Relaxed structures from a DFT study of GaMe3 adsorbed on hydroxylated wurtzite ZnO(10-10), with 3.0 terminal OH, 3.0 bridging OH and 3.0 H2O per nm²

They can include metastable forms and reference structures, such as a clean host or a free molecule. Learned potentials proposed many of the starting structures, and made any amorphous part.

A slab (C3GaH41O80Zn64), relaxed in r2SCAN+rVV10 with the first 88 atoms held:
189
Lattice="12.9027 0 0 0 10.3924 0 0 0 35" pbc="T T F"
H 1.854 4.167 5.003
H 8.318 4.17 5.008
H 1.847 9.373 5
H 8.319 9.37 5.009
H 6.069 4.037 5.57
H 12.515 4.037 5.569
H 6.075 9.238 5.571
H 12.517 9.236 5.568
O 1.286 4.003 5.761
O 5.088 4.026 5.765
O 7.744 4.007 5.762
O 11.533 4.026 5.764
O 1.282 9.206 5.76
O 5.092 9.226 5.764
O 7.747 9.205 5.763
O 11.533 9.224 5.76
H 4.942 3.122 6.176
H 11.389 3.121 6.174
H 4.946 8.321 6.171
H 11.388 8.32 6.169
H 1.544 2.453 6.562
H 7.999 2.456 6.565
H 1.546 7.647 6.561
H 8.002 7.651 6.565
O 4.84 1.925 7.349
O 11.291 1.925 7.347
Zn 1.596 5.087 7.326
Zn 8.048 5.091 7.327
O 4.841 7.121 7.347
O 11.292 7.121 7.347
Zn 1.595 10.286 7.326
Zn 8.048 10.287 7.33
Zn 4.858 0.016 7.388
Zn 11.307 0.016 7.384
O 1.598 1.899 7.387
O 8.049 1.902 7.389
Zn 4.857 5.213 7.388
Zn 11.308 5.212 7.388
O 1.599 7.095 7.386
O 8.051 7.097 7.39
Zn 3.285 2.573 8.286
Zn 6.37 2.577 8.334
Zn 9.738 2.574 8.288
Zn 12.822 2.575 8.333
O 3.223 4.545 8.29
O 9.675 4.546 8.292
Zn 3.287 7.769 8.285
Zn 6.372 7.772 8.333
Zn 9.739 7.77 8.288
Zn 12.823 7.772 8.332
O 3.223 9.742 8.289
O 9.676 9.742 8.292
O 0.008 4.541 8.365
O 6.46 4.542 8.366
O 0.007 9.737 8.365
O 6.46 9.737 8.367
O 3.217 1.942 10.145
O 9.669 1.943 10.146
O 3.217 7.139 10.144
O 9.669 7.139 10.147
O 0 1.941 10.18
O 6.451 1.942 10.181
Zn 0.002 5.164 10.217
Zn 3.221 5.161 10.169
Zn 6.453 5.164 10.218
Zn 9.673 5.161 10.171
O 0 7.138 10.18
O 6.451 7.138 10.181
Zn 0.001 10.359 10.217
Zn 3.221 10.357 10.169
Zn 6.452 10.36 10.218
Zn 9.673 10.357 10.171
Zn 1.617 2.58 11.08
Zn 4.825 2.575 11.082
Zn 8.068 2.58 11.08
Zn 11.278 2.576 11.082
O 1.624 4.546 11.136
O 4.824 4.545 11.131
O 8.075 4.546 11.136
O 11.277 4.545 11.132
Zn 1.617 7.777 11.079
Zn 4.826 7.771 11.081
Zn 8.068 7.777 11.08
Zn 11.279 7.772 11.082
O 1.623 9.742 11.136
O 4.824 9.74 11.131
O 8.075 9.743 11.136
O 11.276 9.74 11.132
O 1.607 1.962 12.951
O 4.846 1.966 12.963
O 8.036 1.964 12.957
O 11.29 1.957 12.95
Zn 1.605 5.193 12.986
Zn 4.846 5.184 12.985
Zn 8.061 5.19 12.99
Zn 11.289 5.184 12.985
O 1.599 7.162 12.952
O 4.846 7.158 12.958
O 8.047 7.161 12.953
O 11.291 7.157 12.956
Zn 1.607 10.388 12.982
Zn 4.844 10.389 12.977
Zn 8.06 10.389 12.987
Zn 11.29 10.378 12.985
Zn 3.22 2.599 13.882
Zn 6.445 2.592 13.939
Zn 9.665 2.582 13.876
Zn 12.899 2.579 13.903
O 0.003 4.557 13.92
O 3.221 4.569 13.901
O 6.455 4.568 13.937
O 9.671 4.555 13.901
Zn 3.218 7.767 13.876
Zn 6.453 7.766 13.924
Zn 9.668 7.779 13.883
Zn 12.897 7.774 13.917
O 3.229 9.744 13.896
O 6.446 9.749 13.934
O 0.006 9.751 13.918
O 9.669 9.752 13.901
Zn 3.21 0.038 15.7
O 3.2 1.976 15.728
O 9.663 1.957 15.715
O 9.655 7.15 15.725
O 3.214 7.158 15.732
Zn 6.467 0.034 15.755
O 6.443 1.978 15.822
O 12.896 1.957 15.768
Zn 3.299 5.176 15.755
Zn 6.39 5.171 15.808
Zn 9.751 5.186 15.753
Zn 12.831 5.181 15.782
O 6.447 7.165 15.809
O 12.9 7.152 15.789
Zn 9.764 10.388 15.752
Zn 12.833 10.381 15.78
Zn 11.272 2.621 16.697
O 1.615 4.514 16.696
O 4.828 4.531 16.732
O 8.078 4.511 16.699
O 11.286 4.53 16.723
Zn 4.817 7.73 16.723
Zn 11.264 7.813 16.705
O 1.624 9.699 16.686
O 4.827 9.711 16.685
O 8.073 9.704 16.689
O 11.293 9.719 16.719
Zn 1.598 2.516 16.769
Zn 8.089 2.511 16.796
Zn 4.802 2.614 16.801
Zn 1.61 7.699 16.768
Zn 8.083 7.706 16.792
H 1.663 5.069 17.52
H 8.125 5.058 17.531
H 1.635 10.289 17.505
H 4.753 10.316 17.494
H 8.169 10.291 17.504
H 11.25 0.543 17.926
H 11.185 5.726 17.919
H 4.724 5.71 17.977
O 1.803 1.34 18.27
O 4.497 1.347 18.259
O 8.486 1.345 18.269
O 11.089 1.446 18.318
O 1.93 6.613 18.325
O 8.388 6.603 18.33
O 11.037 6.631 18.32
H 3.52 1.347 18.427
O 4.561 6.621 18.36
H 10.097 1.432 18.495
H 3.57 6.63 18.538
H 10.054 6.639 18.519
H 6.546 3.456 18.764
H 7.922 1.457 19.044
H 1.3 1.514 19.07
H 1.374 6.774 19.092
H 7.843 6.771 19.104
H 6.587 9.774 19.051
C 6.413 3.195 19.823
Ga 5.403 1.479 20.068
C 6.38 10.125 20.069
H 7.403 3.222 20.287
H 5.831 4.01 20.262
H 5.758 9.366 20.55
H 7.335 10.146 20.602
H 3.219 2.486 21.009
H 3.177 0.72 21.141
C 3.817 1.601 21.243
H 4.104 1.673 22.295

A slab (C3GaH41O80Zn64), relaxed in r2SCAN+rVV10 with the first 88 atoms held:
189
Lattice="12.9027 0 0 0 10.3924 0 0 0 35" pbc="T T F"
H 1.854 4.167 5.003
H 8.318 4.17 5.008
H 1.847 9.373 5
H 8.319 9.37 5.009
H 6.069 4.037 5.57
H 12.515 4.037 5.569
H 6.075 9.238 5.571
H 12.517 9.236 5.568
O 1.286 4.003 5.761
O 5.088 4.026 5.765
O 7.744 4.007 5.762
O 11.533 4.026 5.764
O 1.282 9.206 5.76
O 5.092 9.226 5.764
O 7.747 9.205 5.763
O 11.533 9.224 5.76
H 4.942 3.122 6.176
H 11.389 3.121 6.174
H 4.946 8.321 6.171
H 11.388 8.32 6.169
H 1.544 2.453 6.562
H 7.999 2.456 6.565
H 1.546 7.647 6.561
H 8.002 7.651 6.565
O 4.84 1.925 7.349
O 11.291 1.925 7.347
Zn 1.596 5.087 7.326
Zn 8.048 5.091 7.327
O 4.841 7.121 7.347
O 11.292 7.121 7.347
Zn 1.595 10.286 7.326
Zn 8.048 10.287 7.33
Zn 4.858 0.016 7.388
Zn 11.307 0.016 7.384
O 1.598 1.899 7.387
O 8.049 1.902 7.389
Zn 4.857 5.213 7.388
Zn 11.308 5.212 7.388
O 1.599 7.095 7.386
O 8.051 7.097 7.39
Zn 3.285 2.573 8.286
Zn 6.37 2.577 8.334
Zn 9.738 2.574 8.288
Zn 12.822 2.575 8.333
O 3.223 4.545 8.29
O 9.675 4.546 8.292
Zn 3.287 7.769 8.285
Zn 6.372 7.772 8.333
Zn 9.739 7.77 8.288
Zn 12.823 7.772 8.332
O 3.223 9.742 8.289
O 9.676 9.742 8.292
O 0.008 4.541 8.365
O 6.46 4.542 8.366
O 0.007 9.737 8.365
O 6.46 9.737 8.367
O 3.217 1.942 10.145
O 9.669 1.943 10.146
O 3.217 7.139 10.144
O 9.669 7.139 10.147
O 0 1.941 10.18
O 6.451 1.942 10.181
Zn 0.002 5.164 10.217
Zn 3.221 5.161 10.169
Zn 6.453 5.164 10.218
Zn 9.673 5.161 10.171
O 0 7.138 10.18
O 6.451 7.138 10.181
Zn 0.001 10.359 10.217
Zn 3.221 10.357 10.169
Zn 6.452 10.36 10.218
Zn 9.673 10.357 10.171
Zn 1.617 2.58 11.08
Zn 4.825 2.575 11.082
Zn 8.068 2.58 11.08
Zn 11.278 2.576 11.082
O 1.624 4.546 11.136
O 4.824 4.545 11.131
O 8.075 4.546 11.136
O 11.277 4.545 11.132
Zn 1.617 7.777 11.079
Zn 4.826 7.771 11.081
Zn 8.068 7.777 11.08
Zn 11.279 7.772 11.082
O 1.623 9.742 11.136
O 4.824 9.74 11.131
O 8.075 9.743 11.136
O 11.276 9.74 11.132
O 8.048 7.156 12.944
O 11.29 7.153 12.946
O 1.61 1.963 12.954
O 4.832 1.958 12.958
O 8.047 1.963 12.951
O 11.294 1.96 12.955
Zn 1.618 5.191 12.989
Zn 4.831 5.187 12.986
Zn 8.058 5.189 12.985
Zn 11.292 5.183 12.98
O 1.62 7.161 12.959
O 4.824 7.161 12.97
Zn 1.623 10.385 12.991
Zn 4.828 10.375 12.988
Zn 8.06 10.389 12.987
Zn 11.292 10.382 12.983
Zn 0.003 2.57 13.911
Zn 3.219 2.595 13.891
Zn 6.444 2.572 13.913
Zn 9.668 2.579 13.874
O 0.006 4.547 13.905
O 6.449 4.549 13.91
O 3.221 4.573 13.94
O 9.671 4.551 13.892
Zn -0.001 7.789 13.88
Zn 3.215 7.765 13.941
Zn 6.449 7.786 13.897
Zn 9.666 7.782 13.863
O 3.221 9.739 13.927
O 0.007 9.764 13.919
O 6.452 9.762 13.921
O 9.673 9.753 13.9
O 3.214 1.969 15.737
O 9.659 1.96 15.721
Zn 9.745 5.185 15.734
Zn 12.828 5.19 15.749
O 9.659 7.147 15.703
O 12.884 7.157 15.735
Zn 9.749 10.388 15.748
Zn 3.302 0.003 15.771
O 6.446 1.972 15.794
O 12.899 1.962 15.79
Zn 3.293 5.186 15.801
Zn 6.402 5.184 15.758
O 3.2 7.158 15.833
O 6.466 7.154 15.757
Zn 6.393 10.391 15.782
Zn 12.838 10.383 15.783
Zn 11.261 7.829 16.649
Zn 4.821 2.63 16.723
Zn 11.267 2.626 16.698
O 1.598 4.504 16.696
O 4.856 4.546 16.738
O 8.074 4.514 16.687
O 11.286 4.538 16.712
Zn 4.86 7.839 16.707
O 1.618 9.712 16.7
O 4.847 9.74 16.727
O 8.072 9.701 16.688
O 11.285 9.733 16.721
Zn 1.615 2.492 16.776
Zn 8.073 2.51 16.766
Zn 1.57 7.714 16.778
Zn 8.076 7.691 16.757
H 1.521 5.012 17.536
H 8.143 5.085 17.502
H 1.663 10.258 17.533
H 8.122 10.253 17.513
H 11.193 5.7 17.828
H 11.186 0.543 17.92
H 5.002 5.669 17.851
H 4.74 0.546 17.95
O 1.932 1.412 18.331
O 8.382 1.416 18.319
O 11.033 1.448 18.318
O 4.589 1.453 18.34
O 5.136 6.588 18.273
O 8.451 6.61 18.306
O 11.101 6.609 18.269
O 1.182 6.658 18.368
H 3.608 1.46 18.541
H 10.05 1.455 18.512
H 10.133 6.646 18.522
H 0.24 6.705 18.593
H 3.399 8.69 18.793
H 3.35 4.618 19.021
H 4.489 6.668 18.992
H 7.834 6.724 19.035
H 1.392 1.587 19.106
H 7.82 1.576 19.082
C 3.243 8.42 19.846
C 3.128 4.961 20.038
Ga 2.193 6.73 20.126
H 4.227 8.438 20.324
H 2.668 9.241 20.284
H 2.47 4.212 20.488
H 4.068 4.927 20.597
H 0.108 7.767 21.236
H 0.028 6.003 21.326
C 0.698 6.862 21.404
H 1.062 6.898 22.434

A slab (C3GaH41O80Zn64), relaxed in r2SCAN+rVV10 with the first 88 atoms held:
189
Lattice="12.9027 0 0 0 10.3924 0 0 0 35" pbc="T T F"
H 1.854 4.167 5.003
H 8.318 4.17 5.008
H 1.847 9.373 5
H 8.319 9.37 5.009
H 6.069 4.037 5.57
H 12.515 4.037 5.569
H 6.075 9.238 5.571
H 12.517 9.236 5.568
O 1.286 4.003 5.761
O 5.088 4.026 5.765
O 7.744 4.007 5.762
O 11.533 4.026 5.764
O 1.282 9.206 5.76
O 5.092 9.226 5.764
O 7.747 9.205 5.763
O 11.533 9.224 5.76
H 4.942 3.122 6.176
H 11.389 3.121 6.174
H 4.946 8.321 6.171
H 11.388 8.32 6.169
H 1.544 2.453 6.562
H 7.999 2.456 6.565
H 1.546 7.647 6.561
H 8.002 7.651 6.565
O 4.84 1.925 7.349
O 11.291 1.925 7.347
Zn 1.596 5.087 7.326
Zn 8.048 5.091 7.327
O 4.841 7.121 7.347
O 11.292 7.121 7.347
Zn 1.595 10.286 7.326
Zn 8.048 10.287 7.33
Zn 4.858 0.016 7.388
Zn 11.307 0.016 7.384
O 1.598 1.899 7.387
O 8.049 1.902 7.389
Zn 4.857 5.213 7.388
Zn 11.308 5.212 7.388
O 1.599 7.095 7.386
O 8.051 7.097 7.39
Zn 3.285 2.573 8.286
Zn 6.37 2.577 8.334
Zn 9.738 2.574 8.288
Zn 12.822 2.575 8.333
O 3.223 4.545 8.29
O 9.675 4.546 8.292
Zn 3.287 7.769 8.285
Zn 6.372 7.772 8.333
Zn 9.739 7.77 8.288
Zn 12.823 7.772 8.332
O 3.223 9.742 8.289
O 9.676 9.742 8.292
O 0.008 4.541 8.365
O 6.46 4.542 8.366
O 0.007 9.737 8.365
O 6.46 9.737 8.367
O 3.217 1.942 10.145
O 9.669 1.943 10.146
O 3.217 7.139 10.144
O 9.669 7.139 10.147
O 0 1.941 10.18
O 6.451 1.942 10.181
Zn 0.002 5.164 10.217
Zn 3.221 5.161 10.169
Zn 6.453 5.164 10.218
Zn 9.673 5.161 10.171
O 0 7.138 10.18
O 6.451 7.138 10.181
Zn 0.001 10.359 10.217
Zn 3.221 10.357 10.169
Zn 6.452 10.36 10.218
Zn 9.673 10.357 10.171
Zn 1.617 2.58 11.08
Zn 4.825 2.575 11.082
Zn 8.068 2.58 11.08
Zn 11.278 2.576 11.082
O 1.624 4.546 11.136
O 4.824 4.545 11.131
O 8.075 4.546 11.136
O 11.277 4.545 11.132
Zn 1.617 7.777 11.079
Zn 4.826 7.771 11.081
Zn 8.068 7.777 11.08
Zn 11.279 7.772 11.082
O 1.623 9.742 11.136
O 4.824 9.74 11.131
O 8.075 9.743 11.136
O 11.276 9.74 11.132
O 8.047 7.156 12.944
O 11.29 7.153 12.946
O 1.61 1.963 12.954
O 4.832 1.958 12.958
O 8.047 1.963 12.951
O 11.294 1.96 12.955
Zn 1.618 5.191 12.989
Zn 4.831 5.187 12.986
Zn 8.058 5.189 12.985
Zn 11.291 5.183 12.98
O 1.62 7.161 12.959
O 4.823 7.161 12.97
Zn 1.623 10.385 12.991
Zn 4.828 10.375 12.988
Zn 8.06 10.389 12.987
Zn 11.292 10.382 12.983
Zn 0.003 2.57 13.911
Zn 3.219 2.595 13.891
Zn 6.444 2.572 13.913
Zn 9.668 2.58 13.874
O 0.006 4.547 13.905
O 6.449 4.55 13.91
O 3.22 4.574 13.94
O 9.671 4.551 13.892
Zn -0.001 7.789 13.879
Zn 3.215 7.765 13.941
Zn 6.449 7.786 13.897
Zn 9.665 7.782 13.863
O 3.221 9.739 13.927
O 0.007 9.764 13.919
O 6.452 9.762 13.921
O 9.672 9.753 13.9
O 3.214 1.97 15.738
O 9.659 1.96 15.721
Zn 9.745 5.185 15.734
Zn 12.827 5.19 15.749
O 9.659 7.147 15.703
O 12.884 7.157 15.734
Zn 9.749 10.389 15.748
Zn 3.302 0.003 15.771
Zn 6.393 -0.001 15.782
O 6.446 1.972 15.794
O 12.899 1.962 15.79
Zn 3.293 5.186 15.802
Zn 6.402 5.184 15.759
O 3.2 7.158 15.833
O 6.466 7.155 15.757
Zn 12.837 10.383 15.783
Zn 11.261 7.829 16.649
Zn 4.821 2.63 16.724
Zn 11.267 2.626 16.698
O 1.597 4.504 16.697
O 4.856 4.546 16.738
O 8.074 4.514 16.687
O 11.286 4.538 16.712
Zn 4.86 7.839 16.707
O 1.617 9.713 16.7
O 4.847 9.74 16.727
O 8.072 9.701 16.688
O 11.285 9.733 16.721
Zn 1.615 2.492 16.777
Zn 8.073 2.51 16.766
Zn 1.569 7.714 16.777
Zn 8.076 7.691 16.757
H 1.521 5.012 17.537
H 8.143 5.085 17.502
H 1.662 10.258 17.532
H 8.122 10.254 17.513
H 11.192 5.701 17.829
H 11.186 0.543 17.919
H 5.002 5.67 17.852
H 4.741 0.545 17.95
O 1.932 1.412 18.331
O 8.382 1.416 18.319
O 11.033 1.448 18.318
O 4.59 1.453 18.34
O 5.135 6.588 18.273
O 8.45 6.611 18.306
O 11.1 6.609 18.269
O 1.18 6.66 18.368
H 3.608 1.459 18.541
H 10.05 1.454 18.512
H 10.132 6.647 18.522
H 0.238 6.708 18.592
H 3.4 8.694 18.79
H 3.349 4.621 19.021
H 4.487 6.668 18.992
H 7.834 6.725 19.035
H 1.392 1.587 19.106
H 7.819 1.576 19.082
C 3.24 8.425 19.843
C 3.126 4.965 20.038
Ga 2.191 6.735 20.124
H 4.223 8.445 20.324
H 2.663 9.246 20.277
H 2.467 4.217 20.487
H 4.066 4.931 20.597
H 0.106 7.771 21.235
H 0.027 6.007 21.324
C 0.697 6.867 21.403
H 1.061 6.903 22.432

A slab (C3GaH41O80Zn64), relaxed in r2SCAN+rVV10 with the first 88 atoms held:
189
Lattice="12.9027 0 0 0 10.3924 0 0 0 35" pbc="T T F"
H 1.854 4.167 5.003
H 8.318 4.17 5.008
H 1.847 9.373 5
H 8.319 9.37 5.009
H 6.069 4.037 5.57
H 12.515 4.037 5.569
H 6.075 9.238 5.571
H 12.517 9.236 5.568
O 1.286 4.003 5.761
O 5.088 4.026 5.765
O 7.744 4.007 5.762
O 11.533 4.026 5.764
O 1.282 9.206 5.76
O 5.092 9.226 5.764
O 7.747 9.205 5.763
O 11.533 9.224 5.76
H 4.942 3.122 6.176
H 11.389 3.121 6.174
H 4.946 8.321 6.171
H 11.388 8.32 6.169
H 1.544 2.453 6.562
H 7.999 2.456 6.565
H 1.546 7.647 6.561
H 8.002 7.651 6.565
O 4.84 1.925 7.349
O 11.291 1.925 7.347
Zn 1.596 5.087 7.326
Zn 8.048 5.091 7.327
O 4.841 7.121 7.347
O 11.292 7.121 7.347
Zn 1.595 10.286 7.326
Zn 8.048 10.287 7.33
Zn 4.858 0.016 7.388
Zn 11.307 0.016 7.384
O 1.598 1.899 7.387
O 8.049 1.902 7.389
Zn 4.857 5.213 7.388
Zn 11.308 5.212 7.388
O 1.599 7.095 7.386
O 8.051 7.097 7.39
Zn 3.285 2.573 8.286
Zn 6.37 2.577 8.334
Zn 9.738 2.574 8.288
Zn 12.822 2.575 8.333
O 3.223 4.545 8.29
O 9.675 4.546 8.292
Zn 3.287 7.769 8.285
Zn 6.372 7.772 8.333
Zn 9.739 7.77 8.288
Zn 12.823 7.772 8.332
O 3.223 9.742 8.289
O 9.676 9.742 8.292
O 0.008 4.541 8.365
O 6.46 4.542 8.366
O 0.007 9.737 8.365
O 6.46 9.737 8.367
O 3.217 1.942 10.145
O 9.669 1.943 10.146
O 3.217 7.139 10.144
O 9.669 7.139 10.147
O 0 1.941 10.18
O 6.451 1.942 10.181
Zn 0.002 5.164 10.217
Zn 3.221 5.161 10.169
Zn 6.453 5.164 10.218
Zn 9.673 5.161 10.171
O 0 7.138 10.18
O 6.451 7.138 10.181
Zn 0.001 10.359 10.217
Zn 3.221 10.357 10.169
Zn 6.452 10.36 10.218
Zn 9.673 10.357 10.171
Zn 1.617 2.58 11.08
Zn 4.825 2.575 11.082
Zn 8.068 2.58 11.08
Zn 11.278 2.576 11.082
O 1.624 4.546 11.136
O 4.824 4.545 11.131
O 8.075 4.546 11.136
O 11.277 4.545 11.132
Zn 1.617 7.777 11.079
Zn 4.826 7.771 11.081
Zn 8.068 7.777 11.08
Zn 11.279 7.772 11.082
O 1.623 9.742 11.136
O 4.824 9.74 11.131
O 8.075 9.743 11.136
O 11.276 9.74 11.132
O 1.601 1.964 12.952
O 4.849 1.962 12.961
O 8.046 1.962 12.954
O 11.294 1.957 12.953
Zn 1.608 5.19 12.988
Zn 4.847 5.181 12.986
Zn 8.056 5.19 12.991
Zn 11.289 5.184 12.985
O 1.598 7.158 12.951
O 4.847 7.154 12.956
O 8.044 7.159 12.953
O 11.29 7.156 12.956
Zn 1.605 10.389 12.983
Zn 4.848 10.382 12.981
Zn 8.058 10.384 12.992
Zn 11.287 10.378 12.984
Zn 3.22 2.589 13.87
Zn 6.455 2.58 13.93
Zn 9.668 2.584 13.874
Zn 12.898 2.58 13.908
O 0.002 4.556 13.922
O 3.223 4.56 13.904
O 6.454 4.559 13.941
O 9.671 4.556 13.902
Zn 3.22 7.772 13.871
Zn 6.449 7.774 13.926
Zn 9.664 7.777 13.881
Zn 12.897 7.775 13.911
O 3.222 9.746 13.884
O 9.671 9.75 13.902
O 0.003 9.752 13.919
O 6.451 9.754 13.937
O 3.211 1.954 15.718
O 9.67 1.958 15.715
Zn 3.305 5.2 15.75
O 3.216 7.165 15.726
O 9.653 7.15 15.725
Zn 3.281 10.38 15.715
O 0.001 1.958 15.784
O 6.454 1.962 15.814
Zn 6.386 5.192 15.804
Zn 9.746 5.187 15.753
Zn 12.828 5.187 15.781
O 6.441 7.168 15.808
O 12.894 7.157 15.786
Zn 6.398 10.381 15.797
Zn 9.753 10.386 15.751
Zn 12.826 10.379 15.775
Zn 1.614 2.524 16.734
Zn 4.815 2.634 16.685
Zn 11.27 2.627 16.701
O 1.619 4.521 16.686
O 4.827 4.536 16.735
O 8.071 4.51 16.699
O 11.284 4.535 16.726
Zn 4.814 7.832 16.721
Zn 11.259 7.819 16.701
O 1.616 9.7 16.678
O 8.074 9.705 16.691
O 11.288 9.726 16.722
O 4.816 9.752 16.731
Zn 8.092 2.507 16.781
Zn 1.614 7.69 16.754
Zn 8.073 7.705 16.784
H 1.667 5.074 17.513
H 8.122 5.058 17.529
H 1.659 10.234 17.508
H 8.156 10.273 17.511
H 4.649 0.437 17.788
H 11.235 0.543 17.916
H 4.733 5.745 17.947
H 11.183 5.733 17.917
O 4.465 1.345 18.262
O 1.962 1.433 18.3
O 8.478 1.381 18.288
O 11.085 1.446 18.318
O 1.922 6.615 18.322
O 8.387 6.607 18.33
O 11.034 6.637 18.321
O 4.573 6.652 18.336
H 3.421 1.382 18.39
H 10.093 1.443 18.498
H 10.05 6.646 18.517
H 3.589 6.655 18.525
H 6.471 3.437 18.841
H 7.925 1.515 19.065
H 1.53 1.636 19.134
H 1.35 6.774 19.077
H 7.833 6.775 19.098
H 6.489 9.789 19.079
C 6.332 3.202 19.903
C 6.36 10.13 20.111
Ga 5.384 1.469 20.176
H 5.734 4.016 20.322
H 7.318 3.249 20.374
H 5.787 9.361 20.636
H 7.353 10.17 20.568
H 3.137 2.432 21.018
H 3.107 0.658 21.092
C 3.729 1.543 21.251
H 3.961 1.585 22.318
